Relaxed crystal structures

Hf2AlGe3 (Amm2), relaxed in r2SCAN:
{"group": "Amm2", "cell": {"a": 3.765, "b": 3.797, "c": 14.806}, "sites": [["Hf", "2a", 0, 0, 0], ["Hf", "2b", 0.5, 0, 0.201], ["Al", "2a", 0, 0, 0.3501], ["Ge", "2a", 0, 0, 0.664], ["Ge", "2b", 0.5, 0, 0.5356], ["Ge", "2b", 0.5, 0, 0.8512]]}

Hf2AlGe3 (Amm2), relaxed in r2SCAN:
{"group": "Amm2", "cell": {"a": 3.831, "b": 3.801, "c": 14.605}, "sites": [["Hf", "2a", 0, 0, 0], ["Hf", "2b", 0.5, 0, 0.2072], ["Ge", "2a", 0, 0, 0.352], ["Al", "2a", 0, 0, 0.6663], ["Ge", "2b", 0.5, 0, 0.5536], ["Ge", "2b", 0.5, 0, 0.8531]]}

Ti2GaGe3 (Amm2), relaxed in r2SCAN:
{"group": "Amm2", "cell": {"a": 3.671, "b": 3.659, "c": 14.175}, "sites": [["Ti", "2a", 0, 0, 0], ["Ti", "2b", 0.5, 0, 0.2017], ["Ga", "2a", 0, 0, 0.3497], ["Ge", "2a", 0, 0, 0.6653], ["Ge", "2b", 0.5, 0, 0.5364], ["Ge", "2b", 0.5, 0, 0.8521]]}

Zr4AlGe (I422), relaxed in r2SCAN:
{"group": "I422", "cell": {"a": 6.74, "c": 5.404}, "sites": [["Zr", "8j", 0.1538, 0.6538, 0.25], ["Al", "2a", 0, 0, 0], ["Ge", "2b", 0, 0, 0.5]]}

LuZrGe4 (Amm2), relaxed in r2SCAN:
{"group": "Amm2", "cell": {"a": 3.791, "b": 3.863, "c": 15.618}, "sites": [["Lu", "2a", 0, 0, 0], ["Zr", "2b", 0.5, 0, 0.2134], ["Ge", "2a", 0, 0, 0.3547], ["Ge", "2a", 0, 0, 0.665], ["Ge", "2b", 0.5, 0, 0.5574], ["Ge", "2b", 0.5, 0, 0.8523]]}

ScTiGe4 (Amm2), relaxed in r2SCAN:
{"group": "Amm2", "cell": {"a": 3.724, "b": 3.745, "c": 14.79}, "sites": [["Sc", "2a", 0, 0, 0], ["Ti", "2b", 0.5, 0, 0.2095], ["Ge", "2a", 0, 0, 0.35], ["Ge", "2a", 0, 0, 0.6684], ["Ge", "2b", 0.5, 0, 0.5528], ["Ge", "2b", 0.5, 0, 0.8495]]}

ScGe2 (Cmcm), no spin, relaxed in r2SCAN:
{"group": "Cmcm", "cell": {"a": 3.862, "b": 15.098, "c": 3.786}, "sites": [["Sc", "4c", 0, 0.103, 0.25], ["Ge", "4c", 0, 0.4444, 0.25], ["Ge", "4c", 0, 0.7482, 0.25]]}
